Relaxed surfaces of Sc6SiSe5 (C2/m)

Miller indices refer to the conventional cell with roughly a = 6.7 Å, b = 11.6 Å, c = 6.7 Å, beta = 109.4°. A slab's termination, or an adsorbate's site, needn't be the most stable one. Unless it was free, the lattice is the bulk crystal's, which may come from another functional.

A (131) slab with H added as an adsorbate (1 H, 18 Sc, 15 Se and 3 Si atoms), relaxed in RPBE with the first 23 atoms held:
37
Lattice="8.7741 0 0 3.5138 10.5082 0 0 0 20.7519" pbc="T T F"
Si 7.001 3.49 6.194
Se 1.771 5.236 6.185
Se 5.26 7.014 6.191
Se 8.748 8.757 6.18
Se 3.523 10.49 6.195
Se 3.469 1.729 6.263
Sc 6.175 0.982 6.527
Sc 9.508 2.669 6.519
Sc 4.489 4.321 6.524
Sc 7.863 5.986 6.506
Sc 11.384 7.867 6.589
Sc 6.134 9.626 6.574
Sc 7.007 3.491 9.031
Se 6.138 0.866 9.127
Se 9.643 2.617 9.126
Se 4.374 4.368 9.125
Sc 10.544 5.365 9.124
Se 7.838 6.134 9.102
Sc 5.124 7.04 9.13
Si 11.4 7.871 9.126
Sc 8.901 8.703 9.122
Se 6.187 9.609 9.149
Sc 3.481 10.377 9.128
Sc 3.51 1.742 9.202
Sc 6.025 0.906 11.726
Sc 0.997 2.572 11.74
Sc 4.356 4.246 11.73
Sc 11.398 7.88 11.667
Sc 6.169 9.743 11.753
Se 7.038 3.468 11.942
Si 3.508 1.742 12.037
Se 1.765 5.239 11.996
Sc 7.872 6.114 11.983
Se 5.234 6.998 12.014
Se 8.768 8.76 12.013
Se 12.257 10.507 12.047
H 7.896 6.087 13.808

A (131) slab with H added as an adsorbate (1 H, 18 Sc, 15 Se and 3 Si atoms), relaxed in RPBE with the first 23 atoms held:
37
Lattice="8.7741 0 0 3.5138 10.5082 0 0 0 20.7519" pbc="T T F"
Si 7.001 3.49 6.194
Se 1.771 5.236 6.185
Se 5.26 7.014 6.191
Se 8.748 8.757 6.18
Se 3.523 10.49 6.195
Se 3.469 1.729 6.263
Sc 6.175 0.982 6.527
Sc 9.508 2.669 6.519
Sc 4.489 4.321 6.524
Sc 7.863 5.986 6.506
Sc 11.384 7.867 6.589
Sc 6.134 9.626 6.574
Sc 7.007 3.491 9.031
Se 6.138 0.866 9.127
Se 9.643 2.617 9.126
Se 4.374 4.368 9.125
Sc 10.544 5.365 9.124
Se 7.838 6.134 9.102
Sc 5.124 7.04 9.13
Si 11.4 7.871 9.126
Sc 8.901 8.703 9.122
Se 6.187 9.609 9.149
Sc 3.481 10.377 9.128
Sc 3.494 1.72 9.306
Sc 6.127 0.954 11.709
Sc 0.951 2.663 11.711
Sc 4.333 4.259 11.746
Sc 7.921 6.147 11.679
Sc 11.419 7.914 11.664
Sc 6.158 9.72 11.759
Se 7.046 3.545 12.003
Se 8.761 0.036 12.08
Si 3.516 1.763 12.093
Se 10.519 5.292 12.073
Se 5.288 6.997 12.06
Se 8.789 8.765 12.067
H 3.13 0.588 13.158

A (131) slab with H added as an adsorbate (1 H, 18 Sc, 15 Se and 3 Si atoms), relaxed in RPBE with the first 23 atoms held:
37
Lattice="8.7741 0 0 3.5138 10.5082 0 0 0 20.7519" pbc="T T F"
Si 7.001 3.49 6.194
Se 1.771 5.236 6.185
Se 5.26 7.014 6.191
Se 8.748 8.757 6.18
Se 3.523 10.49 6.195
Se 3.469 1.729 6.263
Sc 6.175 0.982 6.527
Sc 9.508 2.669 6.519
Sc 4.489 4.321 6.524
Sc 7.863 5.986 6.506
Sc 11.384 7.867 6.589
Sc 6.134 9.626 6.574
Sc 7.007 3.491 9.031
Se 6.138 0.866 9.127
Se 9.643 2.617 9.126
Se 4.374 4.368 9.125
Sc 10.544 5.365 9.124
Se 7.838 6.134 9.102
Sc 5.124 7.04 9.13
Si 11.4 7.871 9.126
Sc 8.901 8.703 9.122
Se 6.187 9.609 9.149
Sc 3.481 10.377 9.128
Sc 3.497 1.738 9.242
Sc 6.058 0.885 11.722
Sc 1.03 2.524 11.744
Sc 4.36 4.322 11.722
Sc 7.883 6.102 11.682
Sc 11.39 7.851 11.661
Sc 6.158 9.817 11.758
Si 3.631 1.819 12.015
Se 7.076 3.499 11.982
Se 12.21 10.471 12.049
Se 10.498 5.243 12.062
Se 5.29 7.018 12.069
Se 8.749 8.714 12.062
H 2.347 1.181 12.817

A (131) slab with OH added as an adsorbate (1 H, 1 O, 18 Sc, 15 Se and 3 Si atoms), relaxed in RPBE with the first 23 atoms held:
38
Lattice="8.7741 0 0 3.5138 10.5082 0 0 0 20.7519" pbc="T T F"
Si 7.001 3.49 6.194
Se 1.771 5.236 6.185
Se 5.26 7.014 6.191
Se 8.748 8.757 6.18
Se 3.523 10.49 6.195
Se 3.469 1.729 6.263
Sc 6.175 0.982 6.527
Sc 9.508 2.669 6.519
Sc 4.489 4.321 6.524
Sc 7.863 5.986 6.506
Sc 11.384 7.867 6.589
Sc 6.134 9.626 6.574
Sc 7.007 3.491 9.031
Se 6.138 0.866 9.127
Se 9.643 2.617 9.126
Se 4.374 4.368 9.125
Sc 10.544 5.365 9.124
Se 7.838 6.134 9.102
Sc 5.124 7.04 9.13
Si 11.4 7.871 9.126
Sc 8.901 8.703 9.122
Se 6.187 9.609 9.149
Sc 3.481 10.377 9.128
Sc 3.514 1.742 9.205
Sc 6.021 0.908 11.726
Sc 1 2.565 11.733
Sc 4.362 4.236 11.724
Sc 11.397 7.886 11.661
Sc 6.167 9.747 11.746
Se 7.044 3.475 11.936
Si 3.508 1.741 12.046
Se 1.76 5.241 11.987
Se 5.24 6.993 12.006
Se 8.764 8.75 12.004
Se 12.254 10.505 12.057
Sc 7.868 6.109 12.345
O 7.885 6.087 14.2
H 7.879 6.1 15.161

A (131) slab (18 Sc, 15 Se and 3 Si atoms), relaxed in RPBE with the first 23 atoms held:
36
Lattice="8.7741 0 0 3.5138 10.5082 0 0 0 20.7519" pbc="T T F"
Si 7.001 3.49 6.194
Se 1.771 5.236 6.185
Se 5.26 7.014 6.191
Se 8.748 8.757 6.18
Se 3.523 10.49 6.195
Se 3.469 1.729 6.263
Sc 6.175 0.982 6.527
Sc 9.508 2.669 6.519
Sc 4.489 4.321 6.524
Sc 7.863 5.986 6.506
Sc 11.384 7.867 6.589
Sc 6.134 9.626 6.574
Sc 7.007 3.491 9.031
Se 6.138 0.866 9.127
Se 9.643 2.617 9.126
Se 4.374 4.368 9.125
Sc 10.544 5.365 9.124
Se 7.838 6.134 9.102
Sc 5.124 7.04 9.13
Si 11.4 7.871 9.126
Sc 8.901 8.703 9.122
Se 6.187 9.609 9.149
Sc 3.481 10.377 9.128
Sc 3.504 1.743 9.22
Sc 6.021 0.913 11.729
Sc 1.004 2.564 11.735
Sc 4.335 4.254 11.727
Sc 7.888 6.118 11.68
Sc 2.639 7.875 11.665
Sc 6.162 9.753 11.748
Se 7.043 3.505 11.988
Si 3.509 1.744 12.059
Se 10.502 5.253 12.056
Se 5.276 6.985 12.073
Se 8.764 8.728 12.06
Se 12.252 10.506 12.066

A (10-1) slab with H added as an adsorbate (1 H, 18 Sc, 15 Se and 3 Si atoms), relaxed in RPBE with the first 23 atoms held:
37
Lattice="7.8482 0 0 0 11.7635 0 0 0 20.7393" pbc="T T F"
Se 5.872 1.939 6.186
Se 1.972 1.98 6.166
Si 5.892 5.882 6.199
Se 1.972 9.784 6.166
Se 5.872 9.824 6.186
Se 1.96 5.882 6.269
Sc 4.02 4.028 6.517
Sc 7.756 4 6.523
Sc 4.02 7.735 6.517
Sc 7.756 7.764 6.523
Sc 0.019 0 6.58
Sc 3.895 0 6.555
Sc 5.875 5.882 9.028
Si 0 0 9.12
Se 3.924 0 9.12
Sc 1.87 1.861 9.115
Sc 5.978 1.861 9.125
Se 0 3.925 9.12
Se 3.924 3.86 9.12
Se 0 7.839 9.12
Se 3.924 7.903 9.12
Sc 1.87 9.903 9.115
Sc 5.978 9.903 9.125
Sc 1.964 5.882 9.199
Sc 7.832 0 11.665
Sc 0.082 4.01 11.715
Sc 3.827 4.014 11.729
Sc 3.828 7.749 11.729
Sc 0.082 7.753 11.715
Se 1.949 1.968 11.997
Se 5.899 2.008 12.011
Si 1.961 5.882 12.028
Se 5.877 5.881 11.958
Se 1.948 9.794 11.998
Se 5.901 9.756 12.01
Sc 3.95 11.762 11.98
H 3.919 11.762 13.805

A (10-1) slab with H added as an adsorbate (1 H, 18 Sc, 15 Se and 3 Si atoms), relaxed in RPBE with the first 23 atoms held:
37
Lattice="7.8482 0 0 0 11.7635 0 0 0 20.7393" pbc="T T F"
Se 5.872 1.939 6.186
Se 1.972 1.98 6.166
Si 5.892 5.882 6.199
Se 1.972 9.784 6.166
Se 5.872 9.824 6.186
Se 1.96 5.882 6.269
Sc 4.02 4.028 6.517
Sc 7.756 4 6.523
Sc 4.02 7.735 6.517
Sc 7.756 7.764 6.523
Sc 0.019 0 6.58
Sc 3.895 0 6.555
Sc 5.875 5.882 9.028
Si 0 0 9.12
Se 3.924 0 9.12
Sc 1.87 1.861 9.115
Sc 5.978 1.861 9.125
Se 0 3.925 9.12
Se 3.924 3.86 9.12
Se 0 7.839 9.12
Se 3.924 7.903 9.12
Sc 1.87 9.903 9.115
Sc 5.978 9.903 9.125
Sc 1.956 5.866 9.299
Sc 0.002 0.013 11.66
Sc 3.964 0.026 11.682
Sc 0.067 3.972 11.728
Sc 3.931 4.034 11.702
Sc 3.824 7.735 11.743
Sc 0.087 7.873 11.696
Se 5.917 5.925 11.978
Se 2.013 1.96 12.057
Se 5.902 1.99 12.086
Si 1.963 5.89 12.082
Se 5.866 9.798 12.078
Se 1.991 9.85 12.065
H 1.067 5.012 13.138

A (10-1) slab with H added as an adsorbate (1 H, 18 Sc, 15 Se and 3 Si atoms), relaxed in RPBE with the first 23 atoms held:
37
Lattice="7.8482 0 0 0 11.7635 0 0 0 20.7393" pbc="T T F"
Se 5.872 1.939 6.186
Se 1.972 1.98 6.166
Si 5.892 5.882 6.199
Se 1.972 9.784 6.166
Se 5.872 9.824 6.186
Se 1.96 5.882 6.269
Sc 4.02 4.028 6.517
Sc 7.756 4 6.523
Sc 4.02 7.735 6.517
Sc 7.756 7.764 6.523
Sc 0.019 0 6.58
Sc 3.895 0 6.555
Sc 5.875 5.882 9.028
Si 0 0 9.12
Se 3.924 0 9.12
Sc 1.87 1.861 9.115
Sc 5.978 1.861 9.125
Se 0 3.925 9.12
Se 3.924 3.86 9.12
Se 0 7.839 9.12
Se 3.924 7.903 9.12
Sc 1.87 9.903 9.115
Sc 5.978 9.903 9.125
Sc 1.985 5.882 9.226
Sc 3.938 0 11.685
Sc 7.83 0 11.656
Sc 0.069 3.933 11.707
Sc 3.829 4.084 11.731
Sc 3.829 7.679 11.731
Sc 0.069 7.83 11.707
Se 5.935 5.882 11.945
Si 1.821 5.882 11.986
Se 1.985 1.935 12.064
Se 5.851 1.981 12.08
Se 1.985 9.828 12.064
Se 5.851 9.783 12.08
H 3.239 5.882 12.813

A (10-1) slab with OH added as an adsorbate (1 H, 1 O, 18 Sc, 15 Se and 3 Si atoms), relaxed in RPBE with the first 23 atoms held:
38
Lattice="7.8482 0 0 0 11.7635 0 0 0 20.7393" pbc="T T F"
Se 5.872 1.939 6.186
Se 1.972 1.98 6.166
Si 5.892 5.882 6.199
Se 1.972 9.784 6.166
Se 5.872 9.824 6.186
Se 1.96 5.882 6.269
Sc 4.02 4.028 6.517
Sc 7.756 4 6.523
Sc 4.02 7.735 6.517
Sc 7.756 7.764 6.523
Sc 0.019 0 6.58
Sc 3.895 0 6.555
Sc 5.875 5.882 9.028
Si 0 0 9.12
Se 3.924 0 9.12
Sc 1.87 1.861 9.115
Sc 5.978 1.861 9.125
Se 0 3.925 9.12
Se 3.924 3.86 9.12
Se 0 7.839 9.12
Se 3.924 7.903 9.12
Sc 1.87 9.903 9.115
Sc 5.978 9.903 9.125
Sc 1.957 5.882 9.203
Sc 7.83 0 11.654
Sc 0.084 4.026 11.715
Sc 3.826 4.016 11.721
Sc 0.084 7.737 11.715
Sc 3.826 7.747 11.721
Se 1.954 1.96 11.991
Se 5.892 2.001 12.006
Si 1.964 5.882 12.039
Se 5.875 5.882 11.965
Se 1.954 9.803 11.991
Se 5.892 9.762 12.006
Sc 3.951 0 12.37
O 3.927 0 14.223
H 3.89 0 15.184

A (10-1) slab (18 Sc, 15 Se and 3 Si atoms), relaxed in RPBE with the first 23 atoms held:
36
Lattice="7.8482 0 0 0 11.7635 0 0 0 20.7393" pbc="T T F"
Se 5.872 1.939 6.186
Se 1.972 1.98 6.166
Si 5.892 5.882 6.199
Se 1.972 9.784 6.166
Se 5.872 9.824 6.186
Se 1.96 5.882 6.269
Sc 4.02 4.028 6.517
Sc 7.756 4 6.523
Sc 4.02 7.735 6.517
Sc 7.756 7.764 6.523
Sc 0.019 0 6.58
Sc 3.895 0 6.555
Sc 5.875 5.882 9.028
Si 0 0 9.12
Se 3.924 0 9.12
Sc 1.87 1.861 9.115
Sc 5.978 1.861 9.125
Se 0 3.925 9.12
Se 3.924 3.86 9.12
Se 0 7.839 9.12
Se 3.924 7.903 9.12
Sc 1.87 9.903 9.115
Sc 5.978 9.903 9.125
Sc 1.971 5.882 9.211
Sc 3.953 0 11.686
Sc 7.831 0 11.66
Sc 0.093 3.997 11.716
Sc 3.829 4.027 11.723
Sc 3.829 7.736 11.723
Sc 0.093 7.767 11.716
Si 1.957 5.882 12.041
Se 5.889 5.882 11.972
Se 1.978 1.939 12.055
Se 5.876 1.979 12.076
Se 1.978 9.825 12.055
Se 5.876 9.785 12.076

A (131) slab (24 Sc, 20 Se and 4 Si atoms), relaxed in r2SCAN:
48
Lattice="8.6613 0 0 3.4676 10.3755 0 0 0 23.395" pbc="T T F"
Si 6.911 3.453 7.427
Se 1.748 5.175 7.448
Se 5.198 6.928 7.441
Se 8.627 8.647 7.438
Se 3.472 10.364 7.44
Se 3.418 1.709 7.516
Sc 6.09 0.976 7.786
Sc 9.386 2.636 7.779
Sc 4.432 4.273 7.789
Sc 7.751 5.919 7.793
Sc 6.047 9.504 7.834
Sc 11.246 7.775 7.85
Sc 6.919 3.46 10.161
Sc 10.419 5.307 10.268
Sc 5.063 6.954 10.262
Sc 8.778 8.592 10.256
Sc 3.43 10.249 10.264
Se 6.056 0.861 10.395
Sc 3.457 1.725 10.4
Se 9.518 2.59 10.384
Se 4.321 4.317 10.401
Se 7.747 6.056 10.425
Si 11.251 7.776 10.378
Se 6.101 9.493 10.411
Se 8.608 0.005 12.985
Si 3.457 1.723 13.017
Se 6.962 3.442 12.97
Se 10.388 5.182 12.994
Se 5.19 6.908 13.011
Sc 11.252 7.773 12.995
Se 8.652 8.637 13
Sc 5.931 0.907 13.139
Sc 0.984 2.544 13.133
Sc 4.289 4.191 13.127
Sc 6.085 9.625 13.131
Sc 7.79 6.039 13.234
Sc 3.463 1.723 15.545
Sc 6.957 3.58 15.602
Sc 10.276 5.226 15.606
Sc 5.323 6.863 15.616
Sc 8.618 8.523 15.609
Sc 3.468 10.37 15.561
Se 4.3 4.323 15.947
Se 2.629 7.789 15.879
Se 6.081 0.851 15.957
Se 9.51 2.57 15.954
Si 7.797 6.046 15.968
Se 6.043 9.51 15.955

A (131) slab with Sc4Se5Si beyond the crystal's formula (46 Sc, 40 Se and 8 Si atoms), relaxed in r2SCAN:
94
Lattice="10.9396 0 0 5.4487 16.4293 0 0 0 23.395" pbc="T T F"
Se 13.67 13.682 7.449
Si 2.717 2.745 7.459
Se 8.188 2.653 7.469
Se 5.394 5.486 7.503
Se 13.658 8.221 7.479
Se 8.183 8.306 7.531
Se 5.443 10.983 7.471
Si 10.917 10.961 7.469
Se 8.155 13.733 7.509
Se 5.446 16.416 7.463
Se 10.899 16.407 7.47
Se 10.974 5.522 7.557
Sc 2.732 0.127 7.786
Sc 5.375 2.791 7.763
Sc 10.998 2.821 7.76
Sc 2.706 5.389 7.778
Sc 5.484 8.198 7.839
Sc 10.88 8.312 7.786
Sc 8.297 10.969 7.808
Sc 13.528 10.956 7.804
Sc 10.908 13.579 7.8
Sc 5.446 13.693 7.846
Sc 8.189 0.006 7.85
Sc 8.184 2.644 10.211
Sc 2.725 2.749 10.196
Sc 10.921 10.958 10.21
Sc 5.586 0.009 10.285
Se 8.188 5.451 10.323
Sc 5.497 5.6 10.257
Sc 2.839 8.23 10.276
Sc 8.073 8.179 10.3
Sc 5.442 10.83 10.294
Sc 13.649 13.82 10.283
Sc 16.256 16.424 10.282
Se 2.726 0.013 10.381
Si 8.194 0.015 10.386
Se 10.927 2.748 10.368
Se 5.453 2.779 10.392
Se 2.721 5.488 10.393
Sc 10.883 5.492 10.369
Si 5.455 8.218 10.386
Se 10.923 8.226 10.395
Se 8.186 10.95 10.424
Se 13.649 10.996 10.425
Se 5.449 13.652 10.413
Sc 8.18 13.705 10.382
Se 10.91 13.695 10.401
Se 5.465 0.009 12.994
Sc 8.194 -0.001 13.013
Se 10.925 0.053 12.982
Se 2.726 2.709 12.97
Se 8.189 2.755 12.971
Se 5.451 5.478 13
Si 10.919 5.487 13.009
Sc 5.491 8.212 13.026
Se 13.654 8.217 13.002
Se 10.921 10.925 13.003
Se 5.448 10.957 13.027
Si 8.18 13.69 13.009
Se 13.648 13.692 13.014
Sc 10.933 2.874 13.101
Sc 2.596 5.475 13.119
Sc 8.302 5.526 13.095
Sc 10.877 8.104 13.138
Se 8.186 8.254 13.072
Sc 5.567 13.71 13.113
Sc 10.789 13.696 13.111
Sc 8.174 16.314 13.112
Sc 5.453 2.747 13.185
Sc 13.65 10.956 13.199
Sc 8.19 11.06 13.184
Sc 10.928 0.012 15.549
Sc 8.186 13.699 15.545
Sc 5.466 0.126 15.595
Sc 2.846 2.749 15.591
Sc 8.077 2.736 15.587
Sc 5.494 5.393 15.609
Sc 10.89 5.507 15.556
Sc 13.668 8.315 15.617
Sc 5.376 10.884 15.635
Sc 10.999 10.913 15.632
Sc 13.642 13.578 15.609
Se 5.4 8.183 15.838
Se 2.704 0.023 15.946
Si 5.457 2.744 15.926
Se 10.932 2.721 15.924
Se 8.192 5.399 15.864
Se 2.716 5.484 15.916
Se 10.981 8.218 15.892
Si 13.657 10.96 15.936
Se 8.186 11.052 15.926
Se 5.437 13.718 15.932
Se 10.924 13.727 15.925
Se 13.668 16.401 15.886

A (131) slab with Sc4Se5Si beyond the crystal's formula (22 Sc, 20 Se and 4 Si atoms), relaxed in r2SCAN:
46
Lattice="8.6613 0 0 3.4676 10.3755 0 0 0 23.1802" pbc="T T F"
Se 6.144 0.822 7.391
Se 9.45 2.631 7.437
Si 7.811 6.047 7.378
Se 2.604 7.767 7.391
Se 6.055 9.446 7.4
Se 4.322 4.385 7.451
Sc 0.031 0.026 7.726
Sc 6.907 3.526 7.667
Sc 10.319 5.164 7.677
Sc 5.299 6.87 7.67
Sc 8.6 8.591 7.661
Sc 6.161 0.823 10.125
Sc 7.808 6.05 10.11
Se 3.5 1.719 10.211
Sc 0.877 2.473 10.198
Sc 11.3 7.899 10.173
Sc 5.977 9.589 10.158
Si 0.003 0.004 10.283
Se 6.939 3.457 10.29
Sc 4.306 4.288 10.254
Se 10.393 5.192 10.285
Se 5.201 6.916 10.285
Se 8.637 8.65 10.289
Sc 0.03 0.037 12.926
Se 6.058 0.868 12.89
Si 4.333 4.321 12.897
Se 7.828 6.051 12.892
Se 2.602 7.785 12.896
Se 6.071 9.509 12.895
Sc 3.459 1.852 12.982
Se 9.497 2.606 12.969
Sc 1.826 5.112 13.023
Sc 5.165 6.802 13.007
Sc 6.836 3.502 13.055
Sc 8.657 8.651 13.07
Sc 6.09 0.8 15.514
Sc 4.305 4.299 15.454
Sc 7.864 6.11 15.52
Sc 11.165 7.831 15.511
Sc 6.145 9.537 15.503
Se 3.547 1.695 15.743
Se 3.481 10.316 15.729
Se 6.853 3.503 15.789
Se 10.41 5.255 15.78
Se 5.2 6.934 15.789
Si 8.654 8.654 15.802

A (131) slab with Sc8Se10 beyond the crystal's formula (44 Sc, 40 Se and 6 Si atoms), relaxed in r2SCAN:
90
Lattice="8.6613 0 0 -1.726 20.751 0 0 0 23.395" pbc="T T F"
Se 1.435 5.12 7.412
Se 5.218 6.97 7.435
Se 0.006 8.778 7.436
Se 3.462 10.359 7.447
Si 1.726 13.83 7.439
Se 0.111 0.018 7.477
Se 6.888 12.107 7.522
Se 5.226 15.543 7.476
Se -0.007 17.289 7.463
Se 3.429 18.884 7.489
Se 3.507 1.61 7.638
Sc 1.153 2.459 7.816
Sc 7.78 6.372 7.787
Sc 2.597 7.737 7.816
Sc 6.025 9.54 7.844
Sc 0.897 11.364 7.818
Sc 4.199 12.995 7.79
Sc -0.752 14.641 7.794
Sc 2.562 16.297 7.792
Sc 6.044 18.184 7.835
Sc 0.943 19.863 7.832
Sc 5.06 6.915 10.239
Sc 1.729 13.829 10.179
Sc 6.884 20.647 10.247
Se 6.089 0.887 10.282
Se 4.341 4.317 10.319
Sc 1.774 5.284 10.264
Se 7.722 6.009 10.32
Sc 0.091 8.555 10.311
Sc 3.405 10.233 10.256
Sc 5.225 15.691 10.283
Sc -0.12 17.325 10.283
Sc 3.598 19.021 10.255
Sc 3.514 1.738 10.414
Se 0.855 2.6 10.384
Si 2.579 7.757 10.351
Se 6.08 9.493 10.424
Se 0.856 11.228 10.419
Sc 6.928 12.09 10.407
Se 4.326 12.959 10.386
Se -0.873 14.685 10.4
Se 2.56 16.432 10.424
Si 6.064 18.163 10.364
Se 0.909 19.865 10.413
Sc 6.868 3.42 10.512
Sc 7.84 6.079 12.883
Se 8.629 0.006 12.971
Si 3.469 1.741 13.044
Se 5.192 6.899 13.011
Sc 2.533 7.76 12.981
Se 3.412 10.384 12.982
Si 6.918 12.086 13.031
Se 1.762 13.817 12.971
Se 5.194 15.564 12.995
Se -0.004 17.291 13.009
Sc 6.054 18.159 12.988
Se 3.465 19.022 12.976
Sc 5.956 0.943 13.084
Se 6.986 3.49 13.075
Sc 4.273 4.215 13.131
Se 1.706 5.182 13.076
Se -0.042 8.612 13.113
Sc 6.099 9.602 13.148
Sc 0.723 11.228 13.14
Sc 4.442 12.924 13.112
Sc -0.904 14.559 13.112
Sc 0.916 20.016 13.139
Sc 0.988 2.583 13.156
Sc 2.593 16.421 13.216
Sc 3.451 1.761 15.579
Sc 6.928 3.126 15.608
Sc 4.894 7.039 15.579
Sc 3.378 10.386 15.563
Sc 6.939 12.066 15.56
Sc 1.759 13.953 15.603
Sc 5.074 15.609 15.601
Sc 0.123 17.255 15.605
Sc 3.424 18.886 15.577
Sc -1.703 20.71 15.551
Se 2.54 7.888 15.757
Se 5.937 9.481 15.918
Se 0.892 11.366 15.906
Se 4.329 12.961 15.932
Se -0.904 14.706 15.919
Se 6.095 18.143 15.873
Se 0.859 19.89 15.948
Se 6.041 0.721 15.959
Se 0.829 2.528 15.96
Se 4.612 4.378 15.983
Si 2.595 16.419 15.956

A (131) slab with Sc6Se10 beyond the crystal's formula (54 Sc, 50 Se and 8 Si atoms), relaxed in r2SCAN:
112
Lattice="11.6028 0 0 -3.8489 15.4902 0 0 0 26.1332" pbc="T T F"
Si 7.728 7.743 7.449
Se 0.026 7.764 7.438
Se 7.907 0.006 7.518
Se 7.81 3.934 7.548
Se -0.04 3.978 7.51
Se 3.819 7.747 7.461
Se 3.946 11.549 7.49
Se 7.634 11.511 7.542
Se -0.132 11.619 7.461
Se 7.792 15.33 7.466
Se 3.889 4.059 7.614
Sc 9.708 1.948 7.794
Sc 1.955 5.764 7.787
Sc 5.883 5.838 7.761
Sc 9.616 5.904 7.782
Sc 5.813 9.543 7.78
Sc -2.002 9.586 7.772
Sc 1.915 9.76 7.793
Sc -2.165 13.278 7.825
Sc 5.737 13.555 7.789
Sc 7.788 0.097 10.205
Sc 11.56 0.094 10.234
Sc 7.76 7.755 10.166
Sc 0.109 11.58 10.242
Se 1.979 1.898 10.252
Se 5.793 1.921 10.268
Sc -0.041 3.773 10.257
Sc 7.826 3.769 10.278
Sc 0.075 7.869 10.261
Sc 3.756 7.854 10.271
Si 1.927 9.711 10.326
Sc 3.74 11.585 10.257
Se 1.926 13.629 10.325
Si 9.69 1.932 10.35
Sc 3.874 3.834 10.356
Se 1.908 5.804 10.379
Se 5.812 5.832 10.375
Se 9.708 5.834 10.425
Se -1.925 9.699 10.388
Se 5.787 9.678 10.392
Sc 7.748 11.604 10.421
Se 5.783 13.53 10.386
Se -1.89 13.577 10.373
Sc 3.917 0.044 10.606
Sc 1.939 9.679 12.899
Se 0.021 0.031 12.952
Sc 9.669 1.937 12.978
Sc 2.017 2.031 13.033
Sc 5.726 2.039 13.029
Si 3.871 3.875 13.03
Se 7.728 7.733 13.034
Se 7.734 0.009 13.067
Se 0.002 3.878 13.068
Se 7.747 3.88 13.067
Sc 2.034 5.73 13.065
Sc 5.704 5.726 13.061
Se 0.008 7.754 13.067
Se 3.891 7.775 13.099
Sc -2.017 9.778 13.068
Sc 5.915 9.781 13.073
Se 0.015 11.63 13.065
Se 3.873 11.628 13.067
Si 7.748 11.633 13.104
Sc -2.001 13.477 13.1
Sc 5.893 13.469 13.104
Sc 9.68 5.829 13.234
Sc 1.95 13.571 13.155
Se -0.004 15.477 13.181
Sc 7.702 15.464 15.528
Se 5.836 1.978 15.747
Sc 3.872 3.903 15.712
Se 1.941 5.809 15.745
Se 5.832 5.83 15.741
Se 1.911 9.674 15.708
Se 1.906 1.93 15.76
Se 9.693 1.879 15.808
Si 9.693 5.797 15.807
Se -1.891 9.704 15.755
Se 5.808 9.676 15.758
Sc 7.745 11.674 15.777
Si 1.929 13.576 15.783
Sc -0.092 3.928 15.891
Sc 7.879 3.923 15.877
Sc -0.058 7.639 15.872
Sc 7.863 7.654 15.863
Sc 0.057 11.735 15.876
Sc 3.794 11.739 15.855
Se -1.963 13.61 15.882
Se 5.826 13.586 15.866
Sc 0.059 15.414 15.899
Sc 3.832 15.411 15.928
Sc 3.859 7.752 15.967
Sc 5.883 1.953 18.344
Sc 2.182 2.23 18.308
Sc 9.704 5.748 18.34
Sc -1.938 9.744 18.346
Sc 1.911 13.56 18.339
Sc 2.018 5.922 18.361
Sc 5.806 5.965 18.353
Sc 2.003 9.604 18.351
Sc 5.737 9.67 18.373
Se 7.73 11.449 18.519
Se 7.561 0.011 18.615
Se 3.986 3.997 18.591
Se 7.673 3.958 18.643
Se 0.057 11.53 18.624
Se 3.81 11.573 18.585
Se 3.827 0.178 18.667
Se 0.148 3.889 18.672
Se -0.01 7.743 18.695
Si 3.891 7.765 18.684
Se 7.8 7.761 18.672
